Relaxed structures from a DFT study of W at the coincidence interface of Mo(110) with N-terminated WC-type TaN(0001)

They can include metastable forms and reference structures, such as a clean host or a free molecule. Learned potentials proposed many of the starting structures, and made any amorphous part.

A periodic cell (Mo88N56Ta42W), relaxed in r2SCAN with the first 43 atoms held:
187
Lattice="0 7.7175 0 -13.6428 0 0 0.6107 1.8029 22.695" pbc="T T T"
Ta -2.503 2.002 19.205
Ta -5.38 2.527 19.199
Ta -0.578 4.255 19.222
Ta -3.467 4.739 19.202
Ta -6.343 5.292 19.223
Ta -1.54 6.986 19.209
Ta -4.421 7.488 19.194
Ta -7.311 8.058 19.226
Ta 0.396 9.234 19.241
Ta -8.296 3.112 19.259
Ta -11.268 3.704 19.316
Ta -9.288 5.874 19.284
Ta -12.262 6.477 19.276
Ta -10.272 8.638 19.3
N -6.949 1.996 20.497
N -7.91 4.771 20.52
N -5.987 6.945 20.514
N -8.869 7.511 20.513
N -9.873 2.564 20.58
N -13.005 3.226 20.629
N -2.207 3.646 20.614
N -5.044 4.138 20.58
N -0.305 5.943 20.621
N -3.147 6.373 20.606
N -12.034 8.201 20.637
N -1.248 8.647 20.626
N -4.09 9.1 20.596
N -10.993 5.407 20.696
Mo -2.553 1.939 22.058
Mo -5.4 2.187 22.071
Mo -0.736 4.326 22.074
Mo -3.5 4.634 22.053
Mo -12.505 6.724 22.143
Mo -1.613 6.983 22.061
Mo -4.436 7.294 22.051
Mo 0.211 9.377 22.099
Mo -10.798 1.793 22.237
Mo -8.129 2.03 22.219
Mo -9.119 4.539 22.16
Mo -6.352 4.677 22.176
Mo -9.86 7.12 22.222
Mo -7.203 7.239 22.205
Mo -11.783 4.179 22.285
Mo -2.374 1.402 1.629
Mo -7.854 1.484 1.622
Mo -5.092 1.484 1.608
Mo -3.273 4.011 1.608
Mo -6.009 4.06 1.604
Mo -1.458 6.508 1.64
Mo -6.918 6.634 1.624
Mo -4.185 6.611 1.599
Mo -11.495 3.928 1.745
Mo -0.557 3.908 1.678
Mo -8.782 4.028 1.654
Mo -12.415 6.47 1.734
Mo -9.679 6.579 1.734
Mo -13.32 1.315 1.756
Mo -10.589 1.394 1.76
Mo -9.653 2.694 3.935
Mo -6.932 2.748 3.874
Mo -1.494 2.728 3.909
Mo -4.208 2.752 3.856
Mo -13.315 5.273 3.939
Mo -10.567 5.262 3.947
Mo -7.835 5.298 3.89
Mo -5.111 5.329 3.862
Mo -2.397 5.308 3.885
Mo -8.743 7.853 3.922
Mo -6.022 7.903 3.862
Mo -3.3 7.886 3.871
Mo -0.583 7.856 3.929
Mo -12.408 2.695 3.966
Mo -11.485 7.834 3.965
Mo -7.832 1.405 6.121
Mo -5.118 1.434 6.074
Mo -2.391 1.459 6.107
Mo -8.745 3.972 6.133
Mo -6.027 3.994 6.069
Mo -3.295 4.028 6.097
Mo -9.66 6.546 6.139
Mo -6.927 6.557 6.094
Mo -4.209 6.59 6.09
Mo -1.489 6.605 6.134
Mo -13.318 1.442 6.167
Mo -10.578 1.405 6.154
Mo -11.492 3.988 6.163
Mo -0.584 4.028 6.157
Mo -12.407 6.571 6.168
Mo -9.655 2.606 8.35
Mo -4.2 2.781 8.278
Mo -7.856 5.183 8.329
Mo -5.124 5.286 8.3
Mo -8.76 7.749 8.332
Mo -6.042 7.801 8.347
Mo -3.297 7.977 8.325
Mo -6.944 2.626 8.355
Mo -12.365 2.693 8.415
Mo -1.478 2.826 8.399
Mo -10.55 5.194 8.375
W -13.284 5.312 8.415
Mo -2.395 5.414 8.374
Mo -11.454 7.793 8.399
Mo -0.559 7.932 8.412
Mo -10.269 1.032 10.641
Mo -13.167 1.425 10.634
Mo -2.436 1.793 10.607
Mo -5.344 2.542 10.631
Mo -8.336 3.243 10.646
Mo -11.236 3.747 10.642
Mo -0.49 4.106 10.624
Mo -3.41 4.562 10.628
Mo -6.353 5.38 10.64
Mo -9.305 6.009 10.642
Mo -12.206 6.449 10.64
Mo -1.458 6.796 10.61
Mo -4.368 7.38 10.633
Mo -7.351 8.177 10.649
N -4.11 1.395 12.009
N -2.134 3.585 12.034
N -5.107 4.202 12.032
N -3.112 6.333 12.018
N -1.157 8.563 12.046
N -7.066 2.069 12.063
N -9.956 2.639 12.067
N -12.853 3.109 12.067
N -8.032 4.844 12.068
N -10.918 5.377 12.069
N -0.182 5.832 12.058
N -6.092 7.001 12.051
N -8.994 7.606 12.069
N -11.885 8.106 12.068
Ta -2.483 1.967 13.442
Ta -5.416 2.554 13.449
Ta -3.46 4.725 13.444
Ta -1.504 6.936 13.45
Ta -4.437 7.495 13.444
Ta -13.198 1.455 13.469
Ta -8.34 3.152 13.476
Ta -11.254 3.692 13.483
Ta -0.529 4.194 13.461
Ta -6.394 5.331 13.459
Ta -9.312 5.911 13.481
Ta -12.225 6.434 13.477
Ta -7.368 8.104 13.468
Ta -10.284 8.663 13.482
N -4.108 1.442 14.881
N -7.037 2.023 14.909
N -9.961 2.587 14.935
N -12.872 3.118 14.92
N -2.155 3.644 14.887
N -5.085 4.206 14.889
N -8.013 4.787 14.922
N -10.931 5.338 14.935
N -0.204 5.864 14.908
N -3.131 6.399 14.881
N -6.061 6.972 14.898
N -8.988 7.547 14.929
N -11.901 8.088 14.928
N -1.179 8.612 14.895
Ta -2.483 1.999 16.324
Ta -5.408 2.55 16.326
Ta -0.535 4.218 16.345
Ta -3.458 4.751 16.322
Ta -6.384 5.312 16.34
Ta -1.509 6.966 16.332
Ta -4.432 7.507 16.32
Ta 0.439 1.469 16.359
Ta -8.336 3.121 16.368
Ta -11.257 3.681 16.39
Ta -9.311 5.881 16.38
Ta -12.23 6.435 16.376
Ta -7.36 8.075 16.351
Ta -10.285 8.642 16.386
N -4.1 1.438 17.747
N -7.023 2.005 17.767
N -9.96 2.575 17.827
N -12.885 3.143 17.807
N -2.163 3.658 17.761
N -5.073 4.196 17.755
N -8.003 4.769 17.789
N -10.941 5.337 17.838
N -0.217 5.89 17.787
N -3.131 6.403 17.75
N -6.044 6.955 17.756
N -8.984 7.527 17.803
N -11.914 8.102 17.818
N -1.191 8.632 17.771

A periodic cell (Mo88N56Ta42W), relaxed in r2SCAN with the first 43 atoms held:
187
Lattice="0 7.7175 0 -13.6428 0 0 0.6107 1.8029 22.695" pbc="T T T"
Ta -2.503 2.002 19.205
Ta -5.38 2.527 19.199
Ta -0.578 4.255 19.222
Ta -3.467 4.739 19.202
Ta -6.343 5.292 19.223
Ta -1.54 6.986 19.209
Ta -4.421 7.488 19.194
Ta -7.311 8.058 19.226
Ta 0.396 9.234 19.241
Ta -8.296 3.112 19.259
Ta -11.268 3.704 19.316
Ta -9.288 5.874 19.284
Ta -12.262 6.477 19.276
Ta -10.272 8.638 19.3
N -6.949 1.996 20.497
N -7.91 4.771 20.52
N -5.987 6.945 20.514
N -8.869 7.511 20.513
N -9.873 2.564 20.58
N -13.005 3.226 20.629
N -2.207 3.646 20.614
N -5.044 4.138 20.58
N -0.305 5.943 20.621
N -3.147 6.373 20.606
N -12.034 8.201 20.637
N -1.248 8.647 20.626
N -4.09 9.1 20.596
N -10.993 5.407 20.696
Mo -2.553 1.939 22.058
Mo -5.4 2.187 22.071
Mo -0.736 4.326 22.074
Mo -3.5 4.634 22.053
Mo -12.505 6.724 22.143
Mo -1.613 6.983 22.061
Mo -4.436 7.294 22.051
Mo 0.211 9.377 22.099
Mo -10.798 1.793 22.237
Mo -8.129 2.03 22.219
Mo -9.119 4.539 22.16
Mo -6.352 4.677 22.176
Mo -9.86 7.12 22.222
Mo -7.203 7.239 22.205
Mo -11.783 4.179 22.285
Mo -2.374 1.402 1.629
Mo -7.854 1.484 1.622
Mo -5.092 1.484 1.608
Mo -3.272 4.01 1.607
Mo -6.008 4.06 1.604
Mo -1.458 6.507 1.64
Mo -6.918 6.634 1.624
Mo -4.185 6.611 1.599
Mo -11.495 3.929 1.745
Mo -0.557 3.909 1.679
Mo -8.782 4.028 1.654
Mo -12.415 6.47 1.734
Mo -9.679 6.58 1.734
Mo -13.32 1.315 1.756
Mo -10.589 1.394 1.76
Mo -9.653 2.694 3.934
Mo -6.931 2.748 3.873
Mo -1.493 2.729 3.91
Mo -4.207 2.752 3.857
Mo -13.315 5.273 3.941
Mo -10.567 5.263 3.948
Mo -7.835 5.299 3.89
Mo -5.111 5.329 3.861
Mo -2.397 5.308 3.884
Mo -8.743 7.853 3.922
Mo -6.022 7.904 3.862
Mo -3.3 7.887 3.87
Mo -0.582 7.856 3.928
Mo -12.407 2.696 3.964
Mo -11.486 7.834 3.967
Mo -7.831 1.405 6.121
Mo -5.119 1.435 6.074
Mo -2.39 1.459 6.107
Mo -8.746 3.973 6.134
Mo -6.026 3.994 6.069
Mo -3.293 4.029 6.098
Mo -9.661 6.545 6.14
Mo -6.928 6.558 6.094
Mo -4.209 6.591 6.089
Mo -1.488 6.606 6.134
Mo -13.316 1.442 6.167
Mo -10.576 1.406 6.153
Mo -11.492 3.987 6.163
Mo -0.585 4.028 6.156
Mo -12.406 6.571 6.168
Mo -9.655 2.608 8.349
Mo -4.199 2.784 8.277
Mo -7.856 5.183 8.328
Mo -5.124 5.286 8.3
Mo -8.759 7.75 8.333
Mo -6.041 7.802 8.348
Mo -3.298 7.977 8.325
Mo -6.945 2.626 8.355
Mo -12.365 2.689 8.415
Mo -1.477 2.825 8.398
Mo -10.55 5.193 8.377
Mo -13.284 5.313 8.418
Mo -2.395 5.415 8.374
Mo -11.453 7.794 8.398
W -0.558 7.93 8.41
Mo -10.269 1.03 10.641
Mo -13.169 1.423 10.632
Mo -2.435 1.79 10.605
Mo -5.344 2.541 10.63
Mo -8.336 3.242 10.646
Mo -11.238 3.748 10.641
Mo -0.49 4.107 10.623
Mo -3.411 4.563 10.627
Mo -6.354 5.379 10.639
Mo -9.305 6.01 10.642
Mo -12.204 6.448 10.639
Mo -1.46 6.796 10.615
Mo -4.368 7.379 10.635
Mo -7.351 8.177 10.649
N -4.109 1.395 12.009
N -2.132 3.584 12.033
N -5.108 4.201 12.032
N -3.116 6.333 12.021
N -1.156 8.561 12.045
N -7.066 2.068 12.063
N -9.955 2.638 12.069
N -12.855 3.11 12.066
N -8.032 4.844 12.068
N -10.919 5.378 12.066
N -0.182 5.832 12.06
N -6.092 7 12.051
N -8.994 7.606 12.069
N -11.885 8.104 12.068
Ta -2.483 1.966 13.442
Ta -5.416 2.553 13.448
Ta -3.46 4.725 13.444
Ta -4.437 7.494 13.444
Ta -13.198 1.455 13.469
Ta -8.34 3.152 13.476
Ta -11.254 3.692 13.482
Ta -0.529 4.194 13.46
Ta -6.394 5.33 13.459
Ta -9.312 5.911 13.481
Ta -12.225 6.433 13.477
Ta -1.504 6.935 13.451
Ta -7.368 8.103 13.468
Ta -10.284 8.663 13.483
N -4.108 1.441 14.881
N -7.037 2.023 14.909
N -9.961 2.586 14.935
N -12.872 3.118 14.92
N -2.155 3.644 14.887
N -5.085 4.205 14.889
N -8.013 4.787 14.922
N -10.931 5.338 14.935
N -0.203 5.864 14.908
N -3.131 6.398 14.882
N -6.061 6.972 14.898
N -8.988 7.547 14.929
N -11.902 8.087 14.928
N -1.18 8.612 14.894
Ta -2.484 1.999 16.324
Ta -5.408 2.55 16.326
Ta -0.535 4.218 16.345
Ta -3.458 4.751 16.322
Ta -6.384 5.312 16.34
Ta -1.509 6.966 16.332
Ta -4.432 7.507 16.32
Ta 0.439 1.469 16.359
Ta -8.336 3.121 16.368
Ta -11.257 3.681 16.39
Ta -9.311 5.881 16.38
Ta -12.23 6.435 16.376
Ta -7.36 8.075 16.351
Ta -10.285 8.641 16.386
N -4.1 1.438 17.747
N -7.023 2.005 17.767
N -9.961 2.575 17.827
N -12.885 3.143 17.806
N -2.164 3.658 17.761
N -5.073 4.196 17.755
N -8.003 4.769 17.789
N -10.941 5.337 17.838
N -0.217 5.889 17.787
N -3.131 6.403 17.75
N -6.044 6.955 17.756
N -8.984 7.527 17.803
N -11.914 8.102 17.818
N -1.191 8.632 17.771

A periodic cell (Mo88N56Ta42W), relaxed in r2SCAN with the first 43 atoms held:
187
Lattice="0 7.7175 0 -13.6428 0 0 0.6107 1.8029 22.695" pbc="T T T"
Ta -2.503 2.002 19.205
Ta -5.38 2.527 19.199
Ta -0.578 4.255 19.222
Ta -3.467 4.739 19.202
Ta -6.343 5.292 19.223
Ta -1.54 6.986 19.209
Ta -4.421 7.488 19.194
Ta -7.311 8.058 19.226
Ta 0.396 9.234 19.241
Ta -8.296 3.112 19.259
Ta -11.268 3.704 19.316
Ta -9.288 5.874 19.284
Ta -12.262 6.477 19.276
Ta -10.272 8.638 19.3
N -6.949 1.996 20.497
N -7.91 4.771 20.52
N -5.987 6.945 20.514
N -8.869 7.511 20.513
N -9.873 2.564 20.58
N -13.005 3.226 20.629
N -2.207 3.646 20.614
N -5.044 4.138 20.58
N -0.305 5.943 20.621
N -3.147 6.373 20.606
N -12.034 8.201 20.637
N -1.248 8.647 20.626
N -4.09 9.1 20.596
N -10.993 5.407 20.696
Mo -2.553 1.939 22.058
Mo -5.4 2.187 22.071
Mo -0.736 4.326 22.074
Mo -3.5 4.634 22.053
Mo -12.505 6.724 22.143
Mo -1.613 6.983 22.061
Mo -4.436 7.294 22.051
Mo 0.211 9.377 22.099
Mo -10.798 1.793 22.237
Mo -8.129 2.03 22.219
Mo -9.119 4.539 22.16
Mo -6.352 4.677 22.176
Mo -9.86 7.12 22.222
Mo -7.203 7.239 22.205
Mo -11.783 4.179 22.285
Mo -2.374 1.402 1.629
Mo -7.855 1.484 1.622
Mo -5.093 1.484 1.608
Mo -3.273 4.011 1.607
Mo -6.009 4.06 1.604
Mo -1.459 6.507 1.64
Mo -6.918 6.634 1.624
Mo -4.185 6.611 1.6
Mo -11.496 3.928 1.745
Mo -0.558 3.908 1.678
Mo -8.783 4.027 1.654
Mo -12.416 6.469 1.734
Mo -9.679 6.579 1.735
Mo -13.321 1.315 1.756
Mo -10.59 1.393 1.76
Mo -9.655 2.692 3.933
Mo -6.932 2.748 3.874
Mo -1.494 2.729 3.909
Mo -4.209 2.753 3.857
Mo -13.317 5.273 3.94
Mo -10.568 5.262 3.947
Mo -7.836 5.298 3.889
Mo -5.112 5.329 3.862
Mo -2.398 5.308 3.885
Mo -8.744 7.854 3.922
Mo -6.023 7.904 3.863
Mo -3.301 7.887 3.87
Mo -0.584 7.856 3.929
Mo -12.409 2.695 3.965
Mo -11.487 7.833 3.968
Mo -7.832 1.405 6.12
Mo -5.119 1.434 6.075
Mo -2.392 1.459 6.106
Mo -8.748 3.972 6.131
Mo -6.029 3.996 6.072
Mo -3.294 4.028 6.098
Mo -9.661 6.545 6.141
Mo -6.929 6.557 6.093
Mo -4.209 6.59 6.088
Mo -1.49 6.604 6.133
Mo -13.319 1.442 6.168
Mo -10.58 1.406 6.154
Mo -11.495 3.987 6.16
Mo -0.586 4.027 6.157
Mo -12.409 6.572 6.168
Mo -9.656 2.614 8.348
Mo -4.2 2.779 8.279
W -7.855 5.187 8.333
Mo -5.121 5.286 8.299
Mo -8.763 7.757 8.331
Mo -6.043 7.795 8.348
Mo -3.296 7.975 8.325
Mo -6.943 2.628 8.355
Mo -12.367 2.692 8.414
Mo -1.477 2.825 8.399
Mo -10.557 5.197 8.374
Mo -13.286 5.313 8.416
Mo -2.393 5.414 8.374
Mo -11.455 7.797 8.398
Mo -0.561 7.932 8.412
Mo -10.268 1.03 10.641
Mo -13.167 1.425 10.632
Mo -2.435 1.795 10.608
Mo -5.343 2.54 10.633
Mo -8.337 3.245 10.645
Mo -11.238 3.748 10.642
Mo -0.489 4.109 10.621
Mo -3.409 4.562 10.627
Mo -6.352 5.38 10.641
Mo -9.299 6.004 10.643
Mo -12.206 6.451 10.639
Mo -1.458 6.799 10.612
Mo -4.366 7.383 10.633
Mo -7.351 8.176 10.649
N -4.109 1.395 12.01
N -2.131 3.585 12.033
N -5.106 4.2 12.033
N -3.113 6.333 12.019
N -1.156 8.563 12.046
N -7.065 2.068 12.061
N -9.954 2.638 12.069
N -12.853 3.11 12.065
N -8.03 4.844 12.069
N -10.916 5.377 12.067
N -0.183 5.833 12.058
N -6.091 7 12.052
N -8.993 7.605 12.069
N -11.883 8.105 12.067
Ta -2.482 1.967 13.442
Ta -5.416 2.553 13.449
Ta -3.459 4.725 13.444
Ta -4.436 7.495 13.444
Ta -13.197 1.455 13.468
Ta -8.339 3.152 13.476
Ta -11.253 3.692 13.482
Ta -0.528 4.194 13.46
Ta -6.393 5.33 13.46
Ta -9.311 5.91 13.482
Ta -12.224 6.433 13.476
Ta -1.503 6.936 13.45
Ta -7.367 8.103 13.468
Ta -10.282 8.663 13.482
N -4.107 1.441 14.881
N -7.036 2.023 14.909
N -9.96 2.586 14.935
N -12.872 3.118 14.92
N -2.154 3.644 14.886
N -5.084 4.205 14.889
N -8.013 4.787 14.922
N -10.931 5.338 14.935
N -0.203 5.864 14.907
N -3.13 6.399 14.882
N -6.06 6.972 14.899
N -8.988 7.547 14.929
N -11.901 8.087 14.928
N -1.179 8.612 14.894
Ta -2.483 1.999 16.324
Ta -5.408 2.55 16.327
Ta -0.534 4.218 16.345
Ta -3.458 4.751 16.322
Ta -6.384 5.312 16.341
Ta -1.509 6.966 16.332
Ta -4.432 7.507 16.32
Ta 0.44 1.469 16.359
Ta -8.335 3.121 16.368
Ta -11.257 3.681 16.39
Ta -9.31 5.881 16.38
Ta -12.23 6.435 16.375
Ta -7.36 8.075 16.351
Ta -10.284 8.641 16.386
N -4.1 1.438 17.747
N -7.023 2.005 17.767
N -9.96 2.575 17.827
N -12.885 3.143 17.806
N -2.163 3.658 17.761
N -5.073 4.196 17.755
N -8.003 4.769 17.789
N -10.941 5.337 17.838
N -0.217 5.89 17.787
N -3.131 6.403 17.75
N -6.044 6.955 17.756
N -8.984 7.527 17.803
N -11.914 8.102 17.818
N -1.191 8.632 17.771

A periodic cell (Mo88N56Ta42W), relaxed in r2SCAN with the first 43 atoms held:
187
Lattice="0 7.7175 0 -13.6428 0 0 0.6107 1.8029 22.695" pbc="T T T"
Ta -2.503 2.002 19.205
Ta -5.38 2.527 19.199
Ta -0.578 4.255 19.222
Ta -3.467 4.739 19.202
Ta -6.343 5.292 19.223
Ta -1.54 6.986 19.209
Ta -4.421 7.488 19.194
Ta -7.311 8.058 19.226
Ta 0.396 9.234 19.241
Ta -8.296 3.112 19.259
Ta -11.268 3.704 19.316
Ta -9.288 5.874 19.284
Ta -12.262 6.477 19.276
Ta -10.272 8.638 19.3
N -6.949 1.996 20.497
N -7.91 4.771 20.52
N -5.987 6.945 20.514
N -8.869 7.511 20.513
N -9.873 2.564 20.58
N -13.005 3.226 20.629
N -2.207 3.646 20.614
N -5.044 4.138 20.58
N -0.305 5.943 20.621
N -3.147 6.373 20.606
N -12.034 8.201 20.637
N -1.248 8.647 20.626
N -4.09 9.1 20.596
N -10.993 5.407 20.696
Mo -2.553 1.939 22.058
Mo -5.4 2.187 22.071
Mo -0.736 4.326 22.074
Mo -3.5 4.634 22.053
Mo -12.505 6.724 22.143
Mo -1.613 6.983 22.061
Mo -4.436 7.294 22.051
Mo 0.211 9.377 22.099
Mo -10.798 1.793 22.237
Mo -8.129 2.03 22.219
Mo -9.119 4.539 22.16
Mo -6.352 4.677 22.176
Mo -9.86 7.12 22.222
Mo -7.203 7.239 22.205
Mo -11.783 4.179 22.285
Mo -2.374 1.402 1.629
Mo -7.855 1.484 1.622
Mo -5.093 1.484 1.609
Mo -3.273 4.01 1.608
Mo -6.009 4.059 1.604
Mo -1.459 6.507 1.64
Mo -6.918 6.633 1.624
Mo -4.185 6.61 1.599
Mo -11.495 3.927 1.745
Mo -0.557 3.908 1.678
Mo -8.783 4.027 1.654
Mo -12.416 6.469 1.734
Mo -9.679 6.578 1.734
Mo -13.321 1.315 1.756
Mo -10.59 1.394 1.76
Mo -9.654 2.692 3.933
Mo -6.932 2.747 3.873
Mo -1.494 2.728 3.909
Mo -4.208 2.751 3.856
Mo -13.316 5.272 3.94
Mo -10.567 5.261 3.948
Mo -7.835 5.298 3.89
Mo -5.112 5.328 3.862
Mo -2.398 5.307 3.884
Mo -8.744 7.852 3.922
Mo -6.022 7.902 3.862
Mo -3.301 7.886 3.871
Mo -0.584 7.855 3.929
Mo -12.409 2.694 3.965
Mo -11.487 7.832 3.966
Mo -7.834 1.403 6.119
Mo -5.121 1.434 6.077
Mo -2.391 1.457 6.106
Mo -8.745 3.972 6.135
Mo -6.027 3.993 6.07
Mo -3.293 4.027 6.097
Mo -9.662 6.546 6.14
Mo -6.928 6.556 6.093
Mo -4.209 6.588 6.09
Mo -1.49 6.603 6.133
Mo -13.319 1.441 6.168
Mo -10.58 1.405 6.152
Mo -11.494 3.988 6.162
Mo -0.585 4.026 6.156
Mo -12.408 6.571 6.168
Mo -9.66 2.61 8.348
Mo -4.198 2.777 8.279
Mo -7.859 5.189 8.329
Mo -5.125 5.276 8.301
Mo -8.761 7.756 8.332
Mo -6.038 7.797 8.348
Mo -3.295 7.972 8.324
W -6.944 2.63 8.355
Mo -12.367 2.692 8.413
Mo -1.476 2.824 8.398
Mo -10.554 5.197 8.375
Mo -13.285 5.313 8.417
Mo -2.394 5.411 8.373
Mo -11.455 7.795 8.399
Mo -0.559 7.931 8.412
Mo -10.27 1.032 10.642
Mo -13.167 1.425 10.632
Mo -2.435 1.794 10.607
Mo -5.345 2.547 10.631
Mo -8.332 3.238 10.649
Mo -11.238 3.749 10.64
Mo -0.489 4.108 10.621
Mo -3.408 4.567 10.628
Mo -6.355 5.38 10.641
Mo -9.305 6.009 10.642
Mo -12.206 6.45 10.639
Mo -1.459 6.8 10.612
Mo -4.369 7.384 10.633
Mo -7.352 8.182 10.646
N -4.11 1.397 12.01
N -2.132 3.586 12.033
N -5.107 4.203 12.034
N -3.114 6.334 12.018
N -6.092 7.001 12.049
N -1.156 8.564 12.046
N -7.065 2.07 12.064
N -9.954 2.638 12.069
N -12.854 3.11 12.065
N -8.031 4.844 12.068
N -10.917 5.378 12.068
N -0.183 5.834 12.059
N -8.993 7.606 12.069
N -11.884 8.106 12.067
Ta -2.483 1.968 13.442
Ta -5.416 2.555 13.45
Ta -3.46 4.726 13.444
Ta -1.504 6.937 13.45
Ta -4.437 7.496 13.444
Ta -13.198 1.455 13.468
Ta -8.34 3.153 13.477
Ta -11.253 3.692 13.482
Ta -0.528 4.194 13.46
Ta -6.393 5.331 13.46
Ta -9.311 5.911 13.481
Ta -12.225 6.434 13.476
Ta -7.368 8.104 13.468
Ta -10.283 8.663 13.483
N -4.108 1.442 14.881
N -7.037 2.023 14.91
N -9.96 2.587 14.935
N -12.872 3.118 14.92
N -2.155 3.645 14.886
N -5.085 4.206 14.889
N -8.013 4.788 14.922
N -10.931 5.338 14.935
N -0.203 5.864 14.907
N -3.131 6.399 14.882
N -6.06 6.973 14.898
N -8.988 7.547 14.929
N -11.901 8.088 14.928
N -1.179 8.612 14.894
Ta -2.483 1.999 16.324
Ta -5.408 2.551 16.327
Ta -0.534 4.218 16.345
Ta -3.458 4.752 16.322
Ta -6.384 5.313 16.341
Ta -1.509 6.967 16.332
Ta -4.432 7.508 16.32
Ta 0.439 1.469 16.359
Ta -8.335 3.121 16.368
Ta -11.257 3.681 16.39
Ta -9.311 5.882 16.38
Ta -12.23 6.435 16.375
Ta -7.36 8.075 16.351
Ta -10.284 8.642 16.386
N -4.1 1.439 17.747
N -7.023 2.005 17.767
N -9.961 2.575 17.827
N -12.885 3.143 17.806
N -2.163 3.658 17.761
N -5.073 4.196 17.755
N -8.003 4.769 17.789
N -10.941 5.337 17.838
N -0.217 5.89 17.787
N -3.131 6.403 17.75
N -6.044 6.955 17.756
N -8.984 7.527 17.803
N -11.914 8.102 17.818
N -1.191 8.633 17.771
